Relaxed structures from a DFT study of an adlayer of dmpd on Ru(10-11)

They can include metastable forms and reference structures, such as a clean host or a free molecule. Learned potentials proposed many of the starting structures, and made any amorphous part.

A slab (C7H11Ru96), relaxed in rev-vdW-DF2 with the first 48 atoms held:
114
Lattice="12.7002 0 0 -2.2867 12.4927 0 0 0 27.5" pbc="T T F"
Ru -0.196 1.928 6
Ru 6.154 1.928 6
Ru 1.54 4.01 6
Ru 7.89 4.01 6
Ru 3.275 6.092 6
Ru 9.625 6.092 6
Ru -1.339 8.174 6
Ru 5.011 8.174 6
Ru 0.396 10.256 6
Ru 6.746 10.256 6
Ru 2.132 12.338 6
Ru 8.482 12.338 6
Ru 2.401 1.528 6.343
Ru 8.751 1.528 6.343
Ru 4.136 3.61 6.343
Ru 10.486 3.61 6.343
Ru -0.478 5.692 6.343
Ru 5.872 5.692 6.343
Ru 1.257 7.774 6.343
Ru 7.607 7.774 6.343
Ru 2.993 9.856 6.343
Ru 9.343 9.856 6.343
Ru -1.622 11.938 6.343
Ru 4.728 11.938 6.343
Ru 4.419 1.61 8.058
Ru 10.769 1.61 8.058
Ru -0.196 3.692 8.058
Ru 6.154 3.692 8.058
Ru 1.54 5.774 8.058
Ru 7.89 5.774 8.058
Ru 3.275 7.856 8.058
Ru 9.625 7.856 8.058
Ru -1.339 9.939 8.058
Ru 5.011 9.939 8.058
Ru 0.396 12.021 8.058
Ru 6.746 12.021 8.058
Ru 0.665 1.21 8.401
Ru 7.015 1.21 8.401
Ru 2.401 3.292 8.401
Ru 8.751 3.292 8.401
Ru 4.136 5.374 8.401
Ru 10.486 5.374 8.401
Ru -0.478 7.456 8.401
Ru 5.872 7.456 8.401
Ru 1.257 9.539 8.401
Ru 7.607 9.539 8.401
Ru 2.993 11.621 8.401
Ru 9.343 11.621 8.401
Ru 2.676 1.305 10.148
Ru 4.408 3.386 10.136
Ru 6.141 5.464 10.149
Ru 9.63 9.62 10.147
Ru 9.02 1.292 10.163
Ru 10.754 3.383 10.155
Ru -0.203 5.463 10.15
Ru 1.529 7.542 10.155
Ru 7.888 7.547 10.156
Ru 3.264 9.629 10.156
Ru -1.348 11.716 10.155
Ru 5.013 11.7 10.172
Ru 5.274 0.902 10.499
Ru 11.61 0.903 10.492
Ru 0.647 2.974 10.476
Ru 7.007 2.968 10.477
Ru 2.397 5.061 10.473
Ru 8.738 5.066 10.479
Ru 10.484 7.143 10.478
Ru 4.129 7.153 10.48
Ru -0.481 9.234 10.482
Ru 5.859 9.231 10.477
Ru 1.264 11.322 10.497
Ru 7.615 11.317 10.455
Ru 0.961 0.957 12.143
Ru 2.661 3.072 12.131
Ru 9.052 3.056 12.134
Ru 4.444 5.12 12.142
Ru 10.791 5.125 12.141
Ru -0.183 7.198 12.144
Ru 6.176 7.213 12.142
Ru 1.547 9.281 12.144
Ru 7.926 9.281 12.127
Ru 9.662 11.36 12.13
Ru 7.278 0.955 12.194
Ru 3.289 11.335 12.166
Ru 11.625 2.668 12.425
Ru 0.656 4.748 12.432
Ru 7.013 4.766 12.422
Ru 2.39 6.816 12.426
Ru 8.745 6.827 12.431
Ru 4.113 8.847 12.421
Ru 10.484 8.905 12.429
Ru -0.493 10.992 12.429
Ru 3.525 0.591 12.455
Ru 9.926 0.594 12.463
Ru 5.27 2.693 12.485
Ru 5.929 10.912 12.521
H 3.339 11.754 14.041
C 4.304 12.41 14.023
C 4.782 1.616 14.263
C 6.809 11.916 14.305
H 9.35 0.537 14.357
H 4.076 0.718 14.373
C 6.198 1.269 14.401
C 5.421 11.56 14.504
H 4.407 2.396 14.938
H 7.544 11.325 14.858
H 8.098 2.051 15.146
H 4.139 9.961 15.22
C 7.028 2.056 15.389
H 6.701 3.104 15.424
C 5.078 10.471 15.497
H 5.876 9.718 15.56
H 6.9 1.619 16.397
H 4.936 10.909 16.503

A slab (C7H11Ru96), relaxed in rev-vdW-DF2 with the first 48 atoms held:
114
Lattice="12.7002 0 0 -2.2867 12.4927 0 0 0 27.5" pbc="T T F"
Ru -0.196 1.928 6
Ru 6.154 1.928 6
Ru 1.54 4.01 6
Ru 7.89 4.01 6
Ru 3.275 6.092 6
Ru 9.625 6.092 6
Ru -1.339 8.174 6
Ru 5.011 8.174 6
Ru 0.396 10.256 6
Ru 6.746 10.256 6
Ru 2.132 12.338 6
Ru 8.482 12.338 6
Ru 2.401 1.528 6.343
Ru 8.751 1.528 6.343
Ru 4.136 3.61 6.343
Ru 10.486 3.61 6.343
Ru -0.478 5.692 6.343
Ru 5.872 5.692 6.343
Ru 1.257 7.774 6.343
Ru 7.607 7.774 6.343
Ru 2.993 9.856 6.343
Ru 9.343 9.856 6.343
Ru -1.622 11.938 6.343
Ru 4.728 11.938 6.343
Ru 4.419 1.61 8.058
Ru 10.769 1.61 8.058
Ru -0.196 3.692 8.058
Ru 6.154 3.692 8.058
Ru 1.54 5.774 8.058
Ru 7.89 5.774 8.058
Ru 3.275 7.856 8.058
Ru 9.625 7.856 8.058
Ru -1.339 9.939 8.058
Ru 5.011 9.939 8.058
Ru 0.396 12.021 8.058
Ru 6.746 12.021 8.058
Ru 0.665 1.21 8.401
Ru 7.015 1.21 8.401
Ru 2.401 3.292 8.401
Ru 8.751 3.292 8.401
Ru 4.136 5.374 8.401
Ru 10.486 5.374 8.401
Ru -0.478 7.456 8.401
Ru 5.872 7.456 8.401
Ru 1.257 9.539 8.401
Ru 7.607 9.539 8.401
Ru 2.993 11.621 8.401
Ru 9.343 11.621 8.401
Ru 2.673 1.297 10.147
Ru -1.352 11.714 10.148
Ru 4.989 11.719 10.125
Ru 9.021 1.296 10.157
Ru 4.407 3.38 10.151
Ru 10.764 3.381 10.151
Ru -0.204 5.462 10.152
Ru 6.149 5.462 10.151
Ru 1.534 7.546 10.158
Ru 7.882 7.543 10.156
Ru 3.272 9.629 10.177
Ru 9.619 9.627 10.156
Ru 5.281 0.895 10.488
Ru 11.615 0.898 10.475
Ru 0.658 2.984 10.477
Ru 7.013 2.969 10.487
Ru 2.387 5.071 10.485
Ru 8.745 5.059 10.483
Ru 4.122 7.147 10.472
Ru 10.479 7.144 10.479
Ru -0.487 9.228 10.477
Ru 5.853 9.247 10.5
Ru 1.266 11.305 10.481
Ru 7.582 11.305 10.492
Ru 0.961 0.958 12.141
Ru 2.7 3.042 12.139
Ru 9.054 3.05 12.143
Ru 4.447 5.103 12.124
Ru 10.791 5.124 12.144
Ru -0.188 7.199 12.137
Ru 6.197 7.188 12.125
Ru 1.517 9.298 12.137
Ru 7.927 9.279 12.137
Ru 9.64 11.367 12.142
Ru 7.35 0.972 12.159
Ru 3.281 11.373 12.152
Ru 3.522 0.592 12.414
Ru 9.941 0.613 12.421
Ru 5.266 2.662 12.415
Ru 11.624 2.665 12.425
Ru 0.652 4.738 12.426
Ru 7.013 4.739 12.425
Ru 8.754 6.823 12.432
Ru 10.488 8.909 12.436
Ru -0.495 10.997 12.425
Ru 2.366 6.786 12.461
Ru 5.922 10.969 12.534
Ru 4.129 8.837 12.568
H 3.476 11.708 14.1
C 4.592 11.933 14.062
C 3.676 7.55 14.304
H 7.028 0.478 14.429
H 4.52 6.896 14.55
H 2.691 7.076 14.572
C 5.102 9.517 14.585
C 5.478 10.925 14.635
C 3.763 8.963 14.66
H 5.931 8.832 14.808
H 1.641 9.356 14.867
H 6.994 12.333 15.273
C 2.594 9.597 15.373
H 7.426 10.621 15.521
H 2.661 10.686 15.468
C 6.598 11.344 15.553
H 2.543 9.179 16.395
H 6.233 11.404 16.595

A slab (C7H11Ru96), relaxed in rev-vdW-DF2 with the first 48 atoms held:
114
Lattice="12.7002 0 0 -2.2867 12.4927 0 0 0 27.5" pbc="T T F"
Ru -0.196 1.928 6
Ru 6.154 1.928 6
Ru 1.54 4.01 6
Ru 7.89 4.01 6
Ru 3.275 6.092 6
Ru 9.625 6.092 6
Ru -1.339 8.174 6
Ru 5.011 8.174 6
Ru 0.396 10.256 6
Ru 6.746 10.256 6
Ru 2.132 12.338 6
Ru 8.482 12.338 6
Ru 2.401 1.528 6.343
Ru 8.751 1.528 6.343
Ru 4.136 3.61 6.343
Ru 10.486 3.61 6.343
Ru -0.478 5.692 6.343
Ru 5.872 5.692 6.343
Ru 1.257 7.774 6.343
Ru 7.607 7.774 6.343
Ru 2.993 9.856 6.343
Ru 9.343 9.856 6.343
Ru -1.622 11.938 6.343
Ru 4.728 11.938 6.343
Ru 4.419 1.61 8.058
Ru 10.769 1.61 8.058
Ru -0.196 3.692 8.058
Ru 6.154 3.692 8.058
Ru 1.54 5.774 8.058
Ru 7.89 5.774 8.058
Ru 3.275 7.856 8.058
Ru 9.625 7.856 8.058
Ru -1.339 9.939 8.058
Ru 5.011 9.939 8.058
Ru 0.396 12.021 8.058
Ru 6.746 12.021 8.058
Ru 0.665 1.21 8.401
Ru 7.015 1.21 8.401
Ru 2.401 3.292 8.401
Ru 8.751 3.292 8.401
Ru 4.136 5.374 8.401
Ru 10.486 5.374 8.401
Ru -0.478 7.456 8.401
Ru 5.872 7.456 8.401
Ru 1.257 9.539 8.401
Ru 7.607 9.539 8.401
Ru 2.993 11.621 8.401
Ru 9.343 11.621 8.401
Ru 2.675 1.304 10.147
Ru 4.406 3.384 10.138
Ru 7.893 7.537 10.146
Ru 9.014 1.296 10.157
Ru 10.758 3.383 10.155
Ru -0.203 5.464 10.151
Ru 6.143 5.459 10.152
Ru 1.528 7.547 10.156
Ru 3.267 9.626 10.166
Ru 9.621 9.623 10.157
Ru -1.353 11.718 10.153
Ru 5.015 11.709 10.168
Ru 5.283 0.907 10.498
Ru 11.606 0.897 10.482
Ru 0.651 2.977 10.471
Ru 7.005 2.96 10.489
Ru 2.398 5.068 10.476
Ru 8.743 5.062 10.479
Ru 10.483 7.142 10.478
Ru 4.122 7.155 10.494
Ru -0.484 9.239 10.483
Ru 5.857 9.207 10.455
Ru 1.257 11.318 10.488
Ru 7.592 11.31 10.473
Ru 0.959 0.963 12.14
Ru 2.658 3.069 12.129
Ru 9.054 3.055 12.143
Ru 4.449 5.119 12.143
Ru 10.79 5.126 12.144
Ru -0.181 7.198 12.142
Ru 6.189 7.189 12.129
Ru 1.548 9.28 12.139
Ru 7.923 9.275 12.124
Ru 3.273 11.36 12.137
Ru 9.639 11.369 12.142
Ru 7.3 0.96 12.233
Ru 9.921 0.599 12.417
Ru 11.625 2.667 12.427
Ru 0.652 4.745 12.432
Ru 7.014 4.757 12.423
Ru 2.388 6.817 12.427
Ru 8.749 6.827 12.428
Ru 10.485 8.91 12.432
Ru -0.5 10.993 12.428
Ru 3.523 0.588 12.454
Ru 5.268 2.693 12.48
Ru 4.135 8.853 12.469
Ru 5.949 10.937 12.503
H 3.297 11.657 14.02
C 4.274 12.286 14.073
C 4.799 1.544 14.23
C 5.214 9.983 14.346
H 4.064 0.67 14.36
C 6.208 1.16 14.412
H 4.159 9.591 14.44
C 5.388 11.421 14.51
H 4.442 2.337 14.902
H 5.935 9.343 14.86
H 9.261 0.334 15.033
H 8.072 2.042 15.152
C 7.003 2.005 15.387
H 6.629 3.038 15.374
C 6.505 11.901 15.408
H 7.289 11.136 15.472
H 6.881 1.61 16.412
H 6.133 12.104 16.428

A slab (C7H11Ru96), relaxed in rev-vdW-DF2 with the first 48 atoms held:
114
Lattice="12.7002 0 0 -2.2867 12.4927 0 0 0 27.5" pbc="T T F"
Ru -0.196 1.928 6
Ru 6.154 1.928 6
Ru 1.54 4.01 6
Ru 7.89 4.01 6
Ru 3.275 6.092 6
Ru 9.625 6.092 6
Ru -1.339 8.174 6
Ru 5.011 8.174 6
Ru 0.396 10.256 6
Ru 6.746 10.256 6
Ru 2.132 12.338 6
Ru 8.482 12.338 6
Ru 2.401 1.528 6.343
Ru 8.751 1.528 6.343
Ru 4.136 3.61 6.343
Ru 10.486 3.61 6.343
Ru -0.478 5.692 6.343
Ru 5.872 5.692 6.343
Ru 1.257 7.774 6.343
Ru 7.607 7.774 6.343
Ru 2.993 9.856 6.343
Ru 9.343 9.856 6.343
Ru -1.622 11.938 6.343
Ru 4.728 11.938 6.343
Ru 4.419 1.61 8.058
Ru 10.769 1.61 8.058
Ru -0.196 3.692 8.058
Ru 6.154 3.692 8.058
Ru 1.54 5.774 8.058
Ru 7.89 5.774 8.058
Ru 3.275 7.856 8.058
Ru 9.625 7.856 8.058
Ru -1.339 9.939 8.058
Ru 5.011 9.939 8.058
Ru 0.396 12.021 8.058
Ru 6.746 12.021 8.058
Ru 0.665 1.21 8.401
Ru 7.015 1.21 8.401
Ru 2.401 3.292 8.401
Ru 8.751 3.292 8.401
Ru 4.136 5.374 8.401
Ru 10.486 5.374 8.401
Ru -0.478 7.456 8.401
Ru 5.872 7.456 8.401
Ru 1.257 9.539 8.401
Ru 7.607 9.539 8.401
Ru 2.993 11.621 8.401
Ru 9.343 11.621 8.401
Ru 2.669 1.304 10.142
Ru 1.53 7.536 10.137
Ru 3.26 9.633 10.148
Ru 9.615 9.632 10.147
Ru -1.341 11.71 10.147
Ru 9.024 1.304 10.151
Ru 4.411 3.38 10.153
Ru 10.761 3.379 10.151
Ru -0.205 5.465 10.152
Ru 6.148 5.463 10.159
Ru 7.888 7.54 10.15
Ru 5 11.71 10.163
Ru 5.273 0.89 10.485
Ru 11.618 0.897 10.476
Ru 0.659 2.985 10.472
Ru 7.007 2.979 10.48
Ru 2.394 5.068 10.477
Ru 8.749 5.063 10.481
Ru 10.494 7.147 10.49
Ru 4.121 7.169 10.501
Ru -0.459 9.218 10.499
Ru 5.859 9.234 10.469
Ru 1.267 11.281 10.498
Ru 7.589 11.314 10.485
Ru 0.962 0.976 12.139
Ru 7.319 0.977 12.139
Ru 2.702 3.042 12.142
Ru 9.053 3.046 12.146
Ru 4.437 5.123 12.136
Ru 10.786 5.124 12.142
Ru 6.193 7.18 12.128
Ru 7.929 9.281 12.119
Ru 9.633 11.373 12.14
Ru -0.203 7.188 12.174
Ru 1.534 9.307 12.215
Ru 3.284 11.416 12.16
Ru 3.523 0.603 12.417
Ru 9.894 0.598 12.422
Ru 5.274 2.668 12.434
Ru 11.623 2.665 12.424
Ru 0.644 4.706 12.414
Ru 7.01 4.734 12.434
Ru 2.4 6.773 12.437
Ru 8.749 6.822 12.429
Ru 10.462 8.922 12.417
Ru -0.515 11.016 12.415
Ru 5.924 11.033 12.468
Ru 4.217 8.891 12.551
C 1.296 7.915 14.085
C 5.461 9.649 14.247
C 3.011 9.784 14.327
H 2.064 7.135 14.396
C 1.628 9.313 14.368
H 5.52 10.779 14.432
H 3.099 10.894 14.419
H 0.315 7.587 14.481
H 6.36 9.134 14.599
C 4.208 9.042 14.674
H -0.41 9.947 14.796
H 0.83 11.233 14.986
C 0.628 10.158 15.119
H 5 7.151 15.357
C 4.268 7.911 15.669
H 3.302 7.418 15.823
H 0.68 9.941 16.203
H 4.589 8.315 16.645

A slab (C7H11Ru96), relaxed in rev-vdW-DF2 with the first 48 atoms held:
114
Lattice="12.7002 0 0 -2.2867 12.4927 0 0 0 27.5" pbc="T T F"
Ru -0.196 1.928 6
Ru 6.154 1.928 6
Ru 1.54 4.01 6
Ru 7.89 4.01 6
Ru 3.275 6.092 6
Ru 9.625 6.092 6
Ru -1.339 8.174 6
Ru 5.011 8.174 6
Ru 0.396 10.256 6
Ru 6.746 10.256 6
Ru 2.132 12.338 6
Ru 8.482 12.338 6
Ru 2.401 1.528 6.343
Ru 8.751 1.528 6.343
Ru 4.136 3.61 6.343
Ru 10.486 3.61 6.343
Ru -0.478 5.692 6.343
Ru 5.872 5.692 6.343
Ru 1.257 7.774 6.343
Ru 7.607 7.774 6.343
Ru 2.993 9.856 6.343
Ru 9.343 9.856 6.343
Ru -1.622 11.938 6.343
Ru 4.728 11.938 6.343
Ru 4.419 1.61 8.058
Ru 10.769 1.61 8.058
Ru -0.196 3.692 8.058
Ru 6.154 3.692 8.058
Ru 1.54 5.774 8.058
Ru 7.89 5.774 8.058
Ru 3.275 7.856 8.058
Ru 9.625 7.856 8.058
Ru -1.339 9.939 8.058
Ru 5.011 9.939 8.058
Ru 0.396 12.021 8.058
Ru 6.746 12.021 8.058
Ru 0.665 1.21 8.401
Ru 7.015 1.21 8.401
Ru 2.401 3.292 8.401
Ru 8.751 3.292 8.401
Ru 4.136 5.374 8.401
Ru 10.486 5.374 8.401
Ru -0.478 7.456 8.401
Ru 5.872 7.456 8.401
Ru 1.257 9.539 8.401
Ru 7.607 9.539 8.401
Ru 2.993 11.621 8.401
Ru 9.343 11.621 8.401
Ru 9.616 9.629 10.147
Ru 2.677 1.296 10.151
Ru 9.027 1.297 10.155
Ru 4.405 3.385 10.164
Ru 10.767 3.38 10.158
Ru -0.206 5.466 10.156
Ru 6.15 5.462 10.151
Ru 1.529 7.547 10.157
Ru 7.882 7.551 10.152
Ru 3.27 9.622 10.158
Ru -1.353 11.709 10.152
Ru 5.006 11.709 10.155
Ru 5.274 0.898 10.482
Ru 11.617 0.907 10.49
Ru 0.651 2.985 10.475
Ru 7.009 2.979 10.482
Ru 2.369 5.083 10.512
Ru 8.742 5.058 10.475
Ru 10.484 7.14 10.472
Ru 4.124 7.151 10.475
Ru -0.48 9.223 10.471
Ru 5.855 9.231 10.49
Ru 1.254 11.312 10.475
Ru 7.598 11.311 10.481
Ru 0.974 0.938 12.127
Ru 7.322 0.955 12.145
Ru 2.717 3.025 12.126
Ru 9.055 3.036 12.141
Ru 4.456 5.11 12.126
Ru 10.753 5.131 12.131
Ru -0.205 7.229 12.123
Ru 6.196 7.201 12.127
Ru 1.544 9.323 12.13
Ru 7.911 9.287 12.141
Ru 3.3 11.369 12.14
Ru 9.645 11.367 12.141
Ru 3.544 0.567 12.426
Ru 9.885 0.577 12.43
Ru 5.283 2.654 12.428
Ru 7.023 4.739 12.426
Ru 8.751 6.827 12.426
Ru 10.478 8.91 12.425
Ru -0.486 10.984 12.426
Ru 5.869 10.995 12.43
Ru 11.62 2.647 12.457
Ru 0.656 4.723 12.546
Ru 2.417 6.837 12.545
Ru 4.147 8.918 12.459
C 0.417 3.572 14.409
C 3.525 7.323 14.387
H 1.309 2.963 14.597
H 2.604 4.923 14.622
C 1.762 5.623 14.558
H 4.29 6.564 14.585
H -0.518 3.05 14.7
C 0.45 4.998 14.672
C 2.131 7.026 14.668
H 3.862 8.344 14.673
H -0.998 6.636 14.888
H 0.25 8.136 14.909
H 11.047 5.01 15.107
H 1.724 9.095 15.081
C -0.768 5.641 15.289
C 1.278 8.108 15.287
H -0.634 5.732 16.382
H 1.24 7.975 16.383

A slab (C14H22Ru96), relaxed in rev-vdW-DF2 with the first 48 atoms held:
132
Lattice="12.7002 0 0 -2.2867 12.4927 0 0 0 27.5" pbc="T T F"
Ru -0.196 1.928 6
Ru 6.154 1.928 6
Ru 1.54 4.01 6
Ru 7.89 4.01 6
Ru 3.275 6.092 6
Ru 9.625 6.092 6
Ru -1.339 8.174 6
Ru 5.011 8.174 6
Ru 0.396 10.256 6
Ru 6.746 10.256 6
Ru 2.132 12.338 6
Ru 8.482 12.338 6
Ru 2.401 1.528 6.343
Ru 8.751 1.528 6.343
Ru 4.136 3.61 6.343
Ru 10.486 3.61 6.343
Ru -0.478 5.692 6.343
Ru 5.872 5.692 6.343
Ru 1.257 7.774 6.343
Ru 7.607 7.774 6.343
Ru 2.993 9.856 6.343
Ru 9.343 9.856 6.343
Ru -1.622 11.938 6.343
Ru 4.728 11.938 6.343
Ru 4.419 1.61 8.058
Ru 10.769 1.61 8.058
Ru -0.196 3.692 8.058
Ru 6.154 3.692 8.058
Ru 1.54 5.774 8.058
Ru 7.89 5.774 8.058
Ru 3.275 7.856 8.058
Ru 9.625 7.856 8.058
Ru -1.339 9.939 8.058
Ru 5.011 9.939 8.058
Ru 0.396 12.021 8.058
Ru 6.746 12.021 8.058
Ru 0.665 1.21 8.401
Ru 7.015 1.21 8.401
Ru 2.401 3.292 8.401
Ru 8.751 3.292 8.401
Ru 4.136 5.374 8.401
Ru 10.486 5.374 8.401
Ru -0.478 7.456 8.401
Ru 5.872 7.456 8.401
Ru 1.257 9.539 8.401
Ru 7.607 9.539 8.401
Ru 2.993 11.621 8.401
Ru 9.343 11.621 8.401
Ru 2.684 1.295 10.142
Ru 4.405 3.384 10.142
Ru 6.137 5.471 10.144
Ru 7.878 7.55 10.142
Ru 9.623 9.619 10.142
Ru 9.015 1.301 10.162
Ru 10.757 3.391 10.162
Ru -0.194 5.456 10.168
Ru 1.524 7.55 10.155
Ru 3.262 9.634 10.155
Ru -1.358 11.719 10.157
Ru 5.011 11.701 10.168
Ru 5.276 0.898 10.495
Ru 11.599 0.918 10.502
Ru 0.641 2.959 10.45
Ru 7.001 2.973 10.473
Ru 2.391 5.067 10.468
Ru 8.75 5.07 10.473
Ru 10.48 7.142 10.495
Ru 4.119 7.153 10.481
Ru -0.491 9.22 10.498
Ru 5.86 9.229 10.468
Ru 1.256 11.315 10.498
Ru 7.618 11.329 10.45
Ru 0.973 0.945 12.13
Ru 2.675 3.052 12.114
Ru 9.036 3.055 12.123
Ru 4.432 5.116 12.14
Ru 6.179 7.212 12.14
Ru 1.55 9.294 12.147
Ru 7.893 9.312 12.114
Ru 9.659 11.366 12.13
Ru 7.278 0.952 12.191
Ru 10.787 5.163 12.19
Ru -0.15 7.209 12.162
Ru 3.295 11.342 12.162
Ru 6.991 4.759 12.413
Ru 2.445 6.842 12.417
Ru 4.124 8.856 12.417
Ru -0.499 11.002 12.429
Ru 3.528 0.584 12.456
Ru 9.918 0.589 12.46
Ru 11.62 2.631 12.46
Ru 5.274 2.691 12.492
Ru 0.744 4.697 12.529
Ru 8.716 6.82 12.492
Ru 10.474 8.917 12.456
Ru 5.927 10.915 12.529
C -1.029 6.026 14.02
H -0.561 7.093 14.04
H 3.336 11.767 14.04
C 4.301 12.42 14.02
C 4.776 1.623 14.27
C -0.085 3.654 14.311
C 9.676 7.502 14.271
C 6.804 11.919 14.311
H 9.349 0.538 14.36
H 4.074 0.724 14.379
C 6.196 1.283 14.392
H 11.568 3.2 14.359
C 10.267 6.168 14.393
H 10.434 8.355 14.379
C 0.01 5.086 14.508
C 5.413 11.567 14.508
H 4.405 2.402 14.949
H 0.631 3.04 14.864
H 8.843 7.726 14.95
H 7.537 11.325 14.864
H 8.097 2.069 15.122
H 9.83 4.155 15.117
H 1.338 6.641 15.233
H 4.123 9.98 15.231
C 7.03 2.069 15.379
H 6.696 3.115 15.422
C 9.646 5.205 15.38
H 8.557 5.351 15.43
C 1.007 5.626 15.51
C 5.062 10.488 15.509
H 1.896 4.983 15.576
H 5.855 9.729 15.574
H 6.918 1.626 16.387
H 10.068 5.388 16.386
H 0.545 5.685 16.514
H 4.921 10.931 16.513

A slab (C14H22Ru96), relaxed in rev-vdW-DF2 with the first 48 atoms held:
132
Lattice="12.7002 0 0 -2.2867 12.4927 0 0 0 27.5" pbc="T T F"
Ru -0.196 1.928 6
Ru 6.154 1.928 6
Ru 1.54 4.01 6
Ru 7.89 4.01 6
Ru 3.275 6.092 6
Ru 9.625 6.092 6
Ru -1.339 8.174 6
Ru 5.011 8.174 6
Ru 0.396 10.256 6
Ru 6.746 10.256 6
Ru 2.132 12.338 6
Ru 8.482 12.338 6
Ru 2.401 1.528 6.343
Ru 8.751 1.528 6.343
Ru 4.136 3.61 6.343
Ru 10.486 3.61 6.343
Ru -0.478 5.692 6.343
Ru 5.872 5.692 6.343
Ru 1.257 7.774 6.343
Ru 7.607 7.774 6.343
Ru 2.993 9.856 6.343
Ru 9.343 9.856 6.343
Ru -1.622 11.938 6.343
Ru 4.728 11.938 6.343
Ru 4.419 1.61 8.058
Ru 10.769 1.61 8.058
Ru -0.196 3.692 8.058
Ru 6.154 3.692 8.058
Ru 1.54 5.774 8.058
Ru 7.89 5.774 8.058
Ru 3.275 7.856 8.058
Ru 9.625 7.856 8.058
Ru -1.339 9.939 8.058
Ru 5.011 9.939 8.058
Ru 0.396 12.021 8.058
Ru 6.746 12.021 8.058
Ru 0.665 1.21 8.401
Ru 7.015 1.21 8.401
Ru 2.401 3.292 8.401
Ru 8.751 3.292 8.401
Ru 4.136 5.374 8.401
Ru 10.486 5.374 8.401
Ru -0.478 7.456 8.401
Ru 5.872 7.456 8.401
Ru 1.257 9.539 8.401
Ru 7.607 9.539 8.401
Ru 2.993 11.621 8.401
Ru 9.343 11.621 8.401
Ru 2.668 1.296 10.136
Ru 4.402 3.387 10.145
Ru -0.206 5.468 10.148
Ru 6.133 5.465 10.142
Ru 7.884 7.535 10.14
Ru -1.343 11.707 10.143
Ru 9.021 1.314 10.17
Ru 10.776 3.376 10.171
Ru 1.529 7.557 10.153
Ru 3.271 9.632 10.152
Ru 9.607 9.625 10.157
Ru 5.01 11.708 10.178
Ru 5.268 0.902 10.498
Ru 11.606 0.884 10.451
Ru 0.66 2.981 10.468
Ru 7.013 2.971 10.503
Ru 2.389 5.072 10.475
Ru 8.735 5.053 10.501
Ru 4.125 7.149 10.475
Ru 10.472 7.128 10.488
Ru -0.498 9.226 10.478
Ru 5.862 9.223 10.451
Ru 1.264 11.309 10.47
Ru 7.585 11.331 10.492
Ru 0.983 0.937 12.123
Ru 2.663 3.067 12.13
Ru 4.445 5.123 12.138
Ru -0.175 7.216 12.138
Ru 6.152 7.22 12.112
Ru 1.545 9.292 12.127
Ru 7.915 9.277 12.128
Ru 9.65 11.354 12.126
Ru 7.336 0.963 12.167
Ru 9.062 3.087 12.211
Ru 10.823 5.146 12.156
Ru 3.292 11.396 12.182
Ru 9.941 0.568 12.45
Ru 5.245 2.662 12.45
Ru 0.713 4.774 12.418
Ru 2.397 6.827 12.42
Ru 10.477 8.918 12.43
Ru -0.5 10.978 12.423
Ru 3.509 0.571 12.49
Ru 11.735 2.63 12.525
Ru 6.982 4.749 12.495
Ru 8.743 6.843 12.452
Ru 4.106 8.86 12.459
Ru 5.954 10.933 12.541
H 6.913 0.776 14.036
C 9.973 3.988 14.012
H 10.448 5.059 14.016
C 4.134 12.211 14.022
C 7.978 5.47 14.247
C 4.457 1.243 14.277
H 9.903 1.164 14.339
C 10.943 1.624 14.317
H 4 9.374 14.315
C 5.062 9.826 14.264
H 5.233 2.081 14.364
C 8.582 4.148 14.415
H 8.733 6.334 14.355
C 2.735 12.393 14.401
C 11.021 3.057 14.504
C 5.15 11.248 14.525
H 5.76 9.202 14.831
H 11.659 1.014 14.875
H 7.149 5.704 14.928
H 3.631 1.49 14.956
H 2.275 10.384 15.121
H -0.354 4.626 15.209
H 8.268 2.2 15.329
C 2.089 11.436 15.377
H 1.001 11.584 15.407
H 6.905 3.329 15.508
C 8.001 3.251 15.479
C 12.018 3.613 15.498
H 8.587 0.257 15.601
H 0.208 2.973 15.571
H 6.977 11.105 15.69
C 6.043 11.684 15.665
H 2.493 11.622 16.39
H 8.391 3.562 16.467
H 11.558 3.683 16.501
H 5.517 11.532 16.627
